Relaxed point defects in AuLaO2 (R-3m)

Each is one defect in a periodic cell, named by the atoms that it adds and removes. Nearby atoms may have rearranged, and its site needn't be the most stable one. Unless it was free, the lattice is the bulk crystal's, which may come from another functional.

O in place of one La atom (Au12La11O25, charge -4, atomic moments summing to 0.9 μB), loosely relaxed in r2SCAN:
48
Lattice="-7.7635 2.2411 -5.9446 -1.9409 -7.8439 -5.9446 -9.7044 1.1206 5.9446" pbc="T T T"
O -9.621 -5.56 -10.013
La -9.618 -3.318 -9.163
O -7.805 -4.506 -8.05
O -11.479 -4.446 -8.119
O -9.557 -1.338 -7.955
O -15.12 -4.581 -7.846
Au -7.539 -4.356 -6.072
Au -11.764 -4.292 -6.138
Au -9.58 -1.255 -5.957
Au -15.284 -4.453 -5.89
Au -13.54 -1.089 -5.802
Au -8.457 1.841 -5.844
O -12.052 -4.114 -4.205
O -7.274 -4.207 -4.126
O -9.619 -1.098 -3.97
O -15.449 -4.3 -3.905
O -3.812 -4.255 -3.857
O -17.266 -1.154 -3.908
O -5.587 -1.179 -3.856
O -13.572 -1.116 -3.799
La -5.736 1.169 -3.215
La -13.461 -5.599 -3.038
La -5.765 -5.524 -2.972
La -11.534 -2.274 -2.956
La -7.666 -2.235 -2.98
La -13.558 1.227 -2.954
La -9.643 1.15 -2.972
La -15.444 -2.196 -2.782
La -3.686 -2.128 -2.597
O -7.645 0.123 -2.173
O -11.56 0.047 -2.109
O -3.994 0.235 -2.004
O -13.477 -3.393 -1.892
O -5.751 -3.317 -1.856
O -9.584 -2.966 -1.904
O -15.499 0.107 -1.891
O -1.471 -0.85 -1.635
Au -7.655 -0.204 -0.192
Au -11.684 -0.029 -0.114
Au -3.934 0.174 -0.007
Au -13.511 -3.26 0.095
Au -9.552 -3.169 0.052
Au -15.401 0.005 0.095
O -7.642 -0.537 1.742
O -11.775 -0.082 1.859
O -3.815 0.056 1.979
La -9.632 -1.018 2.907
O -9.43 1.278 3.355

O in place of one Au atom (Au11La12O25, charge +1), loosely relaxed in r2SCAN:
48
Lattice="-7.7635 2.2411 -5.9446 -1.9409 -7.8439 -5.9446 -9.7044 1.1206 5.9446" pbc="T T T"
O -9.728 -5.611 -9.678
La -9.707 -3.409 -9.006
O -7.666 -4.41 -8.009
O -11.698 -4.395 -7.903
O -9.744 -1.169 -7.898
Au -15.511 -4.472 -6.014
Au -7.716 -4.437 -6.026
Au -11.697 -4.451 -5.907
Au -9.753 -1.151 -5.908
O -15.531 -4.52 -4.022
O -7.761 -4.469 -4.034
O -3.889 -4.448 -3.989
O -13.492 -1.086 -3.966
O -5.808 -1.131 -3.958
O -11.686 -4.512 -3.9
O -9.741 -1.115 -3.913
O -11.634 2.206 -3.937
La -15.517 -2.21 -3.162
La -9.654 -5.584 -3.128
La -13.676 -5.563 -2.958
La -5.807 -5.596 -3.042
La -7.755 -2.234 -3.014
La -5.9 1.153 -3.016
La -11.642 -2.241 -2.883
La -3.883 -2.246 -2.922
La -13.555 1.113 -2.906
La -9.649 1.159 -2.936
O -7.764 -6.667 -2.061
O -9.658 -3.4 -2.03
O -5.845 -3.377 -2.015
O -13.663 -3.32 -2.039
O -15.476 -0.08 -1.998
O -3.913 0.022 -1.982
O -7.745 -0.077 -1.938
O -11.641 -0.007 -1.903
Au -5.781 -3.351 -0.018
Au -13.64 -3.308 -0.039
Au -9.679 -3.327 -0.033
Au -15.484 -0.071 -0.004
Au -3.902 -0.014 0.012
Au -7.761 -0.064 0.057
Au -11.637 0.003 0.09
O -9.727 -3.299 1.958
O -11.63 0 2.089
O -7.773 -0.049 2.058
La -9.711 -1.144 3.117
O -9.686 1.251 4.009
O -9.704 0.322 5.077

O in place of one Au atom (Au11La12O25, charge -1), loosely relaxed in r2SCAN:
48
Lattice="-7.7635 2.2411 -5.9446 -1.9409 -7.8439 -5.9446 -9.7044 1.1206 5.9446" pbc="T T T"
O -8.764 -5.059 -10.644
O -9.902 -5.717 -9.955
La -9.694 -3.39 -9.101
O -7.794 -4.496 -8.004
O -11.674 -4.444 -7.991
O -9.705 -1.195 -7.948
Au -15.452 -4.477 -6.001
Au -7.778 -4.484 -6.003
Au -11.687 -4.428 -5.986
Au -5.802 -1.186 -5.958
Au -9.737 -1.158 -5.946
O -15.445 -4.489 -3.999
O -7.785 -4.491 -3.999
O -11.683 -4.42 -3.982
O -3.918 -4.43 -3.958
O -5.798 -1.179 -3.956
O -13.584 -1.124 -3.952
O -9.752 -1.093 -3.94
O -11.645 2.187 -3.944
La -5.841 1.148 -3.16
La -15.561 -2.258 -3.051
La -9.788 -5.647 -2.993
La -5.853 -5.613 -3.047
La -7.794 -2.257 -3.041
La -11.664 -2.248 -2.96
La -13.605 1.107 -2.969
La -13.557 -5.639 -2.935
La -9.731 1.107 -2.856
La -3.91 -2.255 -2.844
O -7.781 -6.72 -2.058
O -9.713 -3.376 -2.05
O -5.904 -3.404 -2.011
O -13.621 -3.344 -2.013
O -15.529 -0.033 -2.012
O -11.664 -0.004 -1.968
O -7.743 -0.034 -2.045
O -3.95 0.045 -2.008
Au -5.856 -3.384 -0.009
Au -13.63 -3.309 -0.015
Au -9.666 -3.3 -0.048
Au -7.732 -0.052 -0.04
Au -11.706 -0.035 0.038
Au -3.938 -0.004 -0.006
O -9.671 -3.284 1.954
O -11.747 -0.06 2.035
O -7.732 -0.061 1.964
La -9.723 -1.069 3.02
O -9.713 1.126 3.765

O in place of one Au atom (Au11La12O25, charge -3), loosely relaxed in r2SCAN:
48
Lattice="-7.7635 2.2411 -5.9446 -1.9409 -7.8439 -5.9446 -9.7044 1.1206 5.9446" pbc="T T T"
La -9.869 -3.59 -9.838
O -9.622 -5.885 -9.731
O -11.545 -4.43 -7.989
O -7.687 -4.45 -8.034
O -15.609 -4.439 -7.783
Au -9.686 -1.183 -6.117
Au -11.626 -4.468 -5.965
Au -7.674 -4.532 -6.041
O -2.917 -6.323 -5.945
Au -5.8 -1.185 -5.948
Au -15.473 -4.536 -5.77
O -9.701 -1.056 -4.101
O -7.65 -4.624 -4.025
O -11.705 -4.509 -3.943
O -4.17 -4.354 -3.942
O -5.706 -1.102 -3.947
O -13.547 -0.967 -3.936
O -15.405 -4.609 -3.775
O -11.696 2.201 -3.666
La -7.73 -2.285 -3.281
La -9.726 -5.713 -3.129
La -15.536 -2.285 -3.095
La -11.628 -2.237 -3.138
La -3.836 -2.251 -2.861
La -9.594 1.101 -2.885
La -5.777 1.104 -2.852
La -5.828 -5.606 -2.751
La -13.562 1.077 -2.643
O -9.636 -3.368 -2.264
O -1.89 -3.486 -2.169
La -13.354 -5.612 -2.113
O -5.965 -3.292 -1.976
O -13.557 -3.074 -2.009
O -7.758 -0.253 -1.995
O -15.62 -0.088 -2.004
O -11.544 -0.128 -1.891
O -3.878 -0.082 -1.726
Au -9.591 -3.365 -0.262
Au -5.878 -3.246 0.016
Au -13.844 -2.911 -0.004
Au -7.65 -0.208 -0.004
Au -11.625 -0.036 0.123
Au -3.966 -0.094 0.272
O -9.663 -3.431 1.732
O -7.537 -0.164 1.987
O -11.707 0.027 2.122
La -9.714 -1.165 2.849
O -9.479 0.939 3.762

O in place of one Au atom (Au11La12O25, charge -2, atomic moments summing to 0.8 μB), loosely relaxed in r2SCAN:
48
Lattice="-7.7635 2.2411 -5.9446 -1.9409 -7.8439 -5.9446 -9.7044 1.1206 5.9446" pbc="T T T"
O -9.67 -5.816 -9.75
La -9.774 -3.507 -9.569
O -7.744 -4.417 -8.102
O -9.654 -1.311 -8.078
O -11.561 -4.416 -7.97
O -15.594 -4.451 -7.826
Au -7.709 -4.504 -6.096
Au -9.682 -1.211 -6.077
Au -11.655 -4.469 -5.948
Au -4.06 -4.176 -5.943
Au -15.457 -4.544 -5.814
O -7.681 -4.615 -4.08
O -9.698 -1.054 -4.066
O -13.525 -1.003 -3.951
O -11.747 -4.519 -3.927
O -4.099 -4.364 -3.936
O -5.68 -1.15 -3.945
O -15.378 -4.625 -3.812
O -11.66 2.171 -3.71
La -7.733 -2.293 -3.246
La -9.745 -5.706 -3.1
La -15.528 -2.28 -3.149
La -11.612 -2.237 -3.097
La -5.796 1.113 -2.918
La -5.841 -5.624 -2.835
La -3.845 -2.259 -2.792
La -9.595 1.094 -2.846
La -13.553 1.067 -2.706
La -13.417 -5.611 -2.327
O -9.629 -3.383 -2.236
O -5.958 -3.344 -1.994
O -13.583 -3.115 -2.005
O -7.707 -0.22 -2.001
O -15.571 -0.129 -2
O -11.574 -0.131 -1.863
O -3.902 -0.039 -1.768
Au -9.585 -3.339 -0.231
O -12.662 -4.939 0.004
Au -5.862 -3.285 0
Au -15.426 -0.167 0
Au -7.651 -0.195 0
Au -11.656 -0.051 0.152
Au -3.955 -0.086 0.229
O -9.652 -3.366 1.766
O -7.598 -0.159 2.002
O -11.712 0.019 2.159
La -9.711 -1.148 2.916
O -9.54 0.985 3.804

La in place of one Au atom (Au11La13O24, charge +2), loosely relaxed in r2SCAN:
48
Lattice="-7.7635 2.2411 -5.9446 -1.9409 -7.8439 -5.9446 -9.7044 1.1206 5.9446" pbc="T T T"
O -9.661 -5.674 -9.921
La -9.717 -3.351 -8.981
O -11.606 -4.409 -7.937
O -7.798 -4.382 -7.932
Au -9.607 -0.976 -6.025
Au -15.716 -4.505 -5.871
Au -11.664 -4.44 -5.943
Au -7.753 -4.412 -5.938
La -7.299 1.369 -5.946
O -11.717 -4.482 -3.95
O -9.679 -0.962 -4.024
O -15.641 -4.56 -3.866
O -7.71 -4.483 -3.949
O -3.916 -4.443 -3.938
O -13.637 -1.064 -3.944
O -5.771 -0.972 -3.948
O -11.655 2.262 -3.793
La -9.704 -5.562 -3.156
La -11.674 -2.207 -3.063
La -7.761 -2.206 -3.063
La -15.544 -2.232 -3.006
La -13.593 -5.588 -2.928
La -5.833 -5.56 -2.887
La -3.881 -2.222 -2.93
La -13.619 1.134 -2.899
La -9.74 1.143 -2.763
La -5.761 1.128 -2.532
O -9.713 -3.327 -2.155
O -1.817 -3.308 -2.084
O -13.6 -3.313 -2.015
O -5.856 -3.284 -2.008
O -15.683 0.04 -2.003
O -11.683 -0.042 -1.999
O -7.778 -0.046 -1.988
O -7.904 -6.673 -1.927
O -3.791 -0.033 -1.845
Au -9.707 -3.418 -0.162
Au -13.62 -3.301 -0.004
Au -5.858 -3.296 -0.003
Au -15.45 -0.116 -0.003
Au -11.721 0.027 -0.011
Au -7.741 -0.031 -0.003
Au -3.814 -0.022 0.157
O -9.712 -3.461 1.84
O -7.717 -0.003 1.982
O -11.719 0.07 1.983
La -9.742 -1.172 2.514
O -9.674 1.051 3.977

La in place of one Au atom (Au11La13O24, charge +1, atomic moments summing to 0.3 μB), loosely relaxed in r2SCAN:
48
Lattice="-7.7635 2.2411 -5.9446 -1.9409 -7.8439 -5.9446 -9.7044 1.1206 5.9446" pbc="T T T"
O -9.642 -5.676 -9.895
La -9.708 -3.351 -8.984
O -11.602 -4.41 -7.941
O -7.788 -4.368 -7.94
Au -9.603 -0.986 -6.039
Au -15.723 -4.503 -5.855
Au -11.667 -4.445 -5.947
Au -7.741 -4.403 -5.943
Au -5.766 -1.227 -5.947
La -7.345 1.336 -5.943
O -11.726 -4.486 -3.954
O -7.707 -4.494 -3.951
O -9.69 -0.961 -4.035
O -3.917 -4.443 -3.935
O -13.629 -1.044 -3.941
O -5.754 -0.975 -3.934
O -15.621 -4.557 -3.845
O -11.677 2.257 -3.761
La -9.702 -5.568 -3.152
La -11.668 -2.202 -3.073
La -7.754 -2.199 -3.143
La -15.542 -2.23 -3.034
La -13.592 -5.592 -2.906
La -5.842 -5.563 -2.885
La -3.879 -2.219 -2.9
La -13.633 1.135 -2.808
La -9.74 1.137 -2.79
La -5.765 1.132 -2.521
O -9.708 -3.32 -2.185
O -1.815 -3.314 -2.104
O -13.593 -3.305 -2.013
O -5.866 -3.284 -2.011
O -11.671 -0.053 -1.995
O -7.783 -0.06 -1.996
O -15.697 0.023 -2.015
O -7.905 -6.646 -1.918
O -3.794 -0.026 -1.827
Au -9.705 -3.406 -0.187
Au -13.612 -3.303 -0.001
Au -5.851 -3.3 -0.004
Au -11.728 0.024 -0.004
Au -7.738 -0.031 -0.005
Au -3.821 -0.019 0.182
O -9.716 -3.457 1.819
O -7.699 -0.013 1.987
O -11.727 0.076 1.993
La -9.733 -1.161 2.502
O -9.664 1.042 3.954

Au in place of one O atom (Au13La12O23, charge +1), loosely relaxed in r2SCAN:
48
Lattice="-7.7635 2.2411 -5.9446 -1.9409 -7.8439 -5.9446 -9.7044 1.1206 5.9446" pbc="T T T"
La -9.709 -3.246 -8.89
O -7.874 -4.552 -8.049
O -11.554 -4.524 -8.041
O -9.669 -1.166 -7.824
Au -15.575 -4.457 -5.986
Au -7.791 -4.496 -6.038
Au -11.606 -4.429 -6.026
Au -3.913 -4.481 -5.869
Au -13.639 -1.179 -5.878
Au -5.842 -1.13 -5.9
Au -9.75 -1.192 -5.827
Au -18.428 -3.652 -5.56
Au -8.068 0.886 -5.444
O -15.48 -4.494 -3.97
O -7.69 -4.452 -4.04
O -11.689 -4.363 -4.031
O -3.897 -4.423 -3.863
O -13.601 -1.178 -3.873
O -5.75 -1.198 -3.888
O -11.647 2.177 -3.874
O -9.826 -1.183 -3.836
La -9.734 -5.62 -3.178
La -13.52 -5.638 -2.97
La -5.844 -5.62 -2.977
La -15.556 -2.273 -2.954
La -7.763 -2.262 -3.01
La -13.638 1.096 -2.968
La -5.715 1.06 -2.988
La -11.717 -2.305 -2.804
La -3.911 -2.261 -2.776
La -9.847 1.03 -2.754
O -7.832 -6.702 -2.055
O -7.743 0.064 -2.116
O -9.676 -3.437 -1.989
O -15.56 -0.005 -1.96
O -13.66 -3.427 -1.926
O -5.916 -3.413 -1.937
O -11.726 -0.023 -1.896
O -3.881 0.047 -1.938
Au -7.74 -0.025 -0.107
Au -9.69 -3.397 0.007
Au -11.732 -0.061 0.106
Au -3.886 -0.004 0.068
O -7.734 -0.093 1.89
O -9.694 -3.296 2.003
O -11.742 -0.084 2.096
La -9.688 -1.031 3.01
O -9.632 1.178 3.714

Au in place of one O atom (Au13La12O23, charge +3), loosely relaxed in r2SCAN:
48
Lattice="-7.7635 2.2411 -5.9446 -1.9409 -7.8439 -5.9446 -9.7044 1.1206 5.9446" pbc="T T T"
La -9.694 -3.227 -8.64
O -7.838 -4.568 -8.017
O -11.558 -4.532 -7.945
O -9.607 -1.079 -7.799
Au -7.711 0.825 -6.057
Au -15.532 -4.524 -5.963
Au -7.77 -4.538 -6
Au -11.59 -4.519 -5.926
Au -13.626 -1.18 -5.917
Au -5.815 -1.141 -5.914
Au -3.854 -4.459 -5.842
Au -9.681 -1.055 -5.791
O -15.521 -4.544 -3.951
O -7.703 -4.507 -4.001
O -11.647 -4.539 -3.921
O -17.533 -1.16 -3.944
O -13.609 -1.199 -3.913
O -5.708 -1.157 -3.911
O -3.801 -4.444 -3.844
O -9.791 -1.094 -3.812
O -11.59 2.131 -3.823
La -13.605 -5.627 -3.051
La -9.621 -5.61 -3.054
La -15.551 -2.286 -2.998
La -7.745 -2.256 -3.029
La -13.635 1.071 -2.994
La -5.802 -5.645 -2.947
La -11.697 -2.319 -2.903
La -3.884 -2.262 -2.751
La -5.683 1.027 -2.84
La -9.885 0.992 -2.593
O -7.728 0.057 -2.091
O -7.762 -6.748 -2.025
O -9.637 -3.384 -1.999
O -5.882 -3.403 -1.977
O -15.604 -0.032 -1.982
O -13.672 -3.401 -1.905
O -11.801 -0.104 -1.884
O -3.845 0.031 -1.884
Au -11.716 -5.228 -0.369
Au -7.727 0.024 -0.075
Au -9.703 -3.388 -0.001
Au -11.782 -0.081 0.11
Au -3.829 -0.04 0.125
O -7.76 -0.007 1.929
O -11.708 -0.04 2.101
La -9.687 -1.142 2.748
O -9.643 1.074 4.15

Au in place of one O atom (Au13La12O23, charge -1), loosely relaxed in r2SCAN:
48
Lattice="-7.7635 2.2411 -5.9446 -1.9409 -7.8439 -5.9446 -9.7044 1.1206 5.9446" pbc="T T T"
La -9.705 -3.228 -8.987
O -7.912 -4.601 -8.137
O -11.551 -4.514 -8.038
O -9.59 -1.185 -7.869
Au -7.796 -4.535 -6.118
Au -15.485 -4.439 -5.977
Au -11.602 -4.427 -6.019
Au -5.693 -1.327 -5.867
Au -9.695 -1.213 -5.859
Au -3.971 -4.304 -5.845
Au -13.649 -1.192 -5.833
Au -3.055 -6.956 -5.459
Au -7.537 0.797 -5.491
O -7.665 -4.459 -4.115
O -15.433 -4.493 -3.97
O -11.664 -4.347 -4.009
O -17.421 -1.099 -3.964
O -11.743 2.152 -3.851
O -3.924 -4.257 -3.808
O -5.624 -1.314 -3.829
O -9.815 -1.204 -3.847
O -13.554 -1.146 -3.823
La -9.699 -5.624 -3.181
La -7.737 -2.256 -3.056
La -5.684 1.02 -3.087
La -5.796 -5.608 -3.037
La -9.748 1.066 -2.976
La -13.483 -5.621 -2.92
La -15.526 -2.27 -2.916
La -11.645 -2.277 -2.774
La -13.599 1.091 -2.801
La -3.872 -2.258 -2.611
O -7.708 0.065 -2.116
O -7.78 -6.642 -2.042
O -9.611 -3.457 -2.036
O -5.965 -3.456 -1.895
O -13.64 -3.377 -1.917
O -15.547 -0.073 -1.939
O -11.577 0.023 -1.886
O -3.877 0.103 -1.929
Au -7.658 -0.018 -0.097
Au -9.629 -3.398 -0.027
Au -11.667 -0.028 0.13
Au -3.938 0.026 0.082
O -7.63 -0.119 1.914
O -11.734 -0.071 2.132
La -9.649 -1.062 2.996
O -9.589 1.154 3.641

Au in place of one O atom (Au13La12O23, charge -3), relaxed in r2SCAN:
48
Lattice="-7.7635 2.2411 -5.9446 -1.9409 -7.8439 -5.9446 -9.7044 1.1206 5.9446" pbc="T T T"
La -9.717 -3.242 -8.842
O -11.572 -4.576 -8.036
O -7.871 -4.565 -8.047
O -9.634 -1.101 -7.892
Au -7.795 -4.496 -6.019
Au -11.602 -4.413 -6.011
Au -15.537 -4.431 -5.947
Au -9.658 -1.145 -5.866
Au -3.975 -4.317 -5.814
Au -5.709 -1.299 -5.843
Au -13.618 -1.157 -5.804
Au -2.902 -6.879 -5.468
Au -7.445 0.886 -5.518
O -7.657 -4.405 -4.008
O -11.67 -4.285 -3.992
O -15.465 -4.461 -3.93
O -17.436 -1.068 -3.868
O -11.77 2.245 -3.89
O -3.947 -4.322 -3.769
O -5.721 -1.278 -3.798
O -9.791 -1.249 -3.835
O -13.557 -1.146 -3.791
La -9.71 -5.591 -3.201
La -9.75 1.095 -3.194
La -5.716 1.053 -2.996
La -13.489 -5.592 -2.934
La -5.814 -5.604 -2.923
La -15.531 -2.247 -2.892
La -7.764 -2.229 -2.913
La -13.594 1.12 -2.861
La -3.869 -2.229 -2.768
La -11.645 -2.25 -2.717
O -7.784 0.14 -2.122
O -7.827 -6.645 -2.027
O -9.639 -3.466 -1.964
O -11.562 0.082 -1.973
O -3.835 0.084 -2.006
O -13.637 -3.356 -1.898
O -5.908 -3.404 -1.865
O -15.502 -0.042 -1.926
Au -7.696 0.025 -0.099
Au -3.836 0.08 0.024
Au -9.666 -3.401 0.06
Au -11.624 0.016 0.051
O -7.66 -0.103 1.917
O -11.682 -0.046 2.059
La -9.655 -1.038 3.085
O -9.592 1.206 3.6

Au in place of one O atom (Au13La12O23, charge +2, atomic moments summing to 0.7 μB), loosely relaxed in r2SCAN:
48
Lattice="-7.7635 2.2411 -5.9446 -1.9409 -7.8439 -5.9446 -9.7044 1.1206 5.9446" pbc="T T T"
La -9.691 -3.238 -8.779
O -7.85 -4.56 -8.022
O -11.545 -4.548 -8.026
O -9.656 -1.126 -7.808
Au -15.566 -4.484 -5.986
Au -11.579 -4.483 -6.011
Au -7.773 -4.501 -6.007
Au -3.819 -4.589 -5.877
Au -13.613 -1.187 -5.883
Au -5.866 -1.072 -5.882
Au -9.684 -1.142 -5.805
Au -7.88 0.923 -5.476
O -15.549 -4.492 -3.973
O -7.686 -4.455 -4.008
O -11.644 -4.437 -4.011
O -3.84 -4.453 -3.874
O -13.609 -1.193 -3.877
O -5.756 -1.178 -3.876
O -17.475 -1.097 -3.904
O -11.633 2.169 -3.883
O -9.773 -1.194 -3.817
La -13.574 -5.621 -3.117
La -9.664 -5.604 -3.136
La -5.816 -5.639 -2.962
La -15.545 -2.278 -2.96
La -13.626 1.09 -2.985
La -11.693 -2.312 -2.851
La -7.745 -2.267 -2.934
La -5.696 1.035 -2.883
La -3.888 -2.262 -2.804
La -9.847 1.009 -2.766
O -7.793 -6.722 -2.051
O -7.745 0.066 -2.071
O -9.68 -3.438 -1.961
O -13.637 -3.472 -1.939
O -5.852 -3.42 -1.943
O -15.559 -0.007 -1.94
O -11.728 -0.045 -1.919
O -3.832 0.032 -1.948
Au -11.522 -5.511 -0.188
Au -7.756 0.007 -0.06
Au -9.741 -3.42 0.039
Au -11.707 -0.076 0.081
Au -3.842 -0.02 0.061
O -7.771 -0.048 1.941
O -11.684 -0.086 2.074
La -9.678 -1.082 2.992
O -9.667 1.188 3.9

Au in place of one O atom (Au13La12O23, charge -2, atomic moments summing to 0.3 μB), relaxed in r2SCAN:
48
Lattice="-7.7635 2.2411 -5.9446 -1.9409 -7.8439 -5.9446 -9.7044 1.1206 5.9446" pbc="T T T"
La -9.711 -3.222 -8.886
O -7.889 -4.568 -8.059
O -11.563 -4.551 -8.036
O -9.615 -1.114 -7.882
Au -7.799 -4.496 -6.037
Au -11.599 -4.414 -6.014
Au -15.526 -4.424 -5.947
Au -9.67 -1.168 -5.864
Au -3.974 -4.307 -5.823
Au -5.709 -1.302 -5.843
Au -13.623 -1.161 -5.807
Au -2.938 -6.893 -5.466
Au -7.47 0.864 -5.504
O -7.662 -4.416 -4.032
O -11.658 -4.299 -4.001
O -15.465 -4.453 -3.935
O -17.425 -1.076 -3.892
O -11.765 2.232 -3.882
O -3.94 -4.293 -3.782
O -5.694 -1.277 -3.802
O -9.792 -1.235 -3.843
O -13.56 -1.14 -3.796
La -9.707 -5.596 -3.168
La -9.753 1.092 -3.133
La -5.809 -5.594 -2.953
La -5.707 1.051 -3.012
La -13.487 -5.593 -2.947
La -15.527 -2.244 -2.873
La -7.754 -2.233 -2.946
La -13.597 1.119 -2.839
La -11.644 -2.252 -2.74
La -3.864 -2.225 -2.726
O -7.767 0.128 -2.114
O -7.809 -6.642 -2.018
O -9.635 -3.452 -1.974
O -11.563 0.072 -1.953
O -3.841 0.104 -1.977
O -13.633 -3.365 -1.901
O -5.918 -3.411 -1.867
O -15.52 -0.035 -1.921
Au -7.692 0.023 -0.093
Au -9.65 -3.394 0.041
Au -3.883 0.076 0.043
Au -11.632 0.012 0.067
O -7.649 -0.094 1.919
O -11.696 -0.044 2.071
La -9.651 -1.036 3.049
O -9.6 1.198 3.623

Au in place of one La atom (Au13La11O24, charge -2), loosely relaxed in r2SCAN:
48
Lattice="-7.7635 2.2411 -5.9446 -1.9409 -7.8439 -5.9446 -9.7044 1.1206 5.9446" pbc="T T T"
O -9.728 -5.572 -9.883
La -9.714 -3.371 -8.866
O -11.641 -4.541 -8.042
O -7.793 -4.538 -8.02
O -15.444 -4.442 -7.869
Au -11.881 -4.39 -6.06
Au -7.547 -4.378 -6.046
Au -9.697 -1.107 -5.987
Au -15.342 -4.477 -5.855
Au -3.882 -4.481 -5.863
Au -13.564 -1.119 -5.856
Au -5.812 -1.147 -5.904
O -12.075 -4.244 -4.108
O -7.312 -4.241 -4.105
O -9.733 -1.15 -4
O -15.499 -4.475 -3.872
O -3.857 -4.452 -3.863
O -17.471 -1.204 -3.881
O -5.761 -1.133 -3.907
O -13.589 -1.139 -3.849
La -9.74 1.101 -3.071
La -13.556 -5.578 -2.987
La -5.833 -5.564 -2.965
La -7.793 -2.287 -2.968
La -13.612 1.099 -2.953
La -5.831 1.106 -3.022
La -11.613 -2.311 -2.924
La -15.511 -2.249 -2.912
La -3.881 -2.233 -2.905
O -7.786 0.068 -2.164
Au -9.706 -6.518 -1.97
O -1.901 -3.344 -2.04
O -15.575 -0.024 -1.95
O -11.628 0.022 -2.015
O -3.903 0.021 -2.001
O -13.6 -3.384 -1.907
O -5.8 -3.343 -1.911
O -9.685 -3.075 -1.898
Au -7.744 -0.306 -0.204
Au -11.655 0.019 -0.014
Au -3.913 0.011 -0.001
Au -0.192 -0.011 0.034
Au -9.714 -3.274 0.062
O -7.709 -0.686 1.719
O -11.667 0.004 1.992
O -3.947 0.013 1.997
La -9.674 -1.147 2.835
O -9.787 1.09 3.966

Au in place of one La atom (Au13La11O24, charge -1, atomic moments summing to 0.9 μB), loosely relaxed in r2SCAN:
48
Lattice="-7.7635 2.2411 -5.9446 -1.9409 -7.8439 -5.9446 -9.7044 1.1206 5.9446" pbc="T T T"
O -9.777 -5.606 -9.927
La -9.71 -3.38 -8.856
O -7.785 -4.581 -8.065
O -11.661 -4.515 -8.074
O -9.67 -1.123 -7.906
Au -11.877 -4.392 -6.084
Au -7.594 -4.409 -6.078
Au -15.41 -4.422 -5.964
Au -3.86 -4.465 -5.897
Au -13.58 -1.156 -5.864
Au -5.824 -1.164 -5.906
Au -9.669 -1.128 -5.904
O -12.052 -4.281 -4.126
O -7.424 -4.256 -4.127
O -15.506 -4.452 -3.982
O -11.683 2.149 -3.96
O -3.807 -4.413 -3.899
O -9.683 -1.161 -3.911
O -5.797 -1.2 -3.907
O -17.467 -1.148 -3.86
O -13.596 -1.109 -3.857
La -5.81 -5.581 -3.157
La -5.83 1.092 -3.144
La -13.581 -5.579 -3.027
La -9.72 1.079 -2.966
La -11.605 -2.352 -2.939
La -7.795 -2.358 -2.886
La -15.518 -2.25 -2.923
La -13.55 1.061 -2.877
La -3.9 -2.248 -2.83
Au -9.673 -6.481 -2.15
O -7.653 -6.635 -2.032
O -15.559 -0.006 -1.963
O -11.629 -0.026 -1.956
O -7.721 0.06 -2.013
O -3.948 0.056 -2.023
O -13.619 -3.39 -1.943
O -5.805 -3.441 -1.92
O -9.713 -3.255 -1.904
Au -11.656 -0.031 0.047
Au -7.716 0.004 -0.039
Au -3.93 -0.026 -0.021
Au -0.111 0.007 -0.018
Au -9.713 -3.321 0.072
O -7.72 -0.261 1.887
O -11.676 -0.047 2.053
La -9.727 -1.163 2.957
O -9.751 1.167 3.914
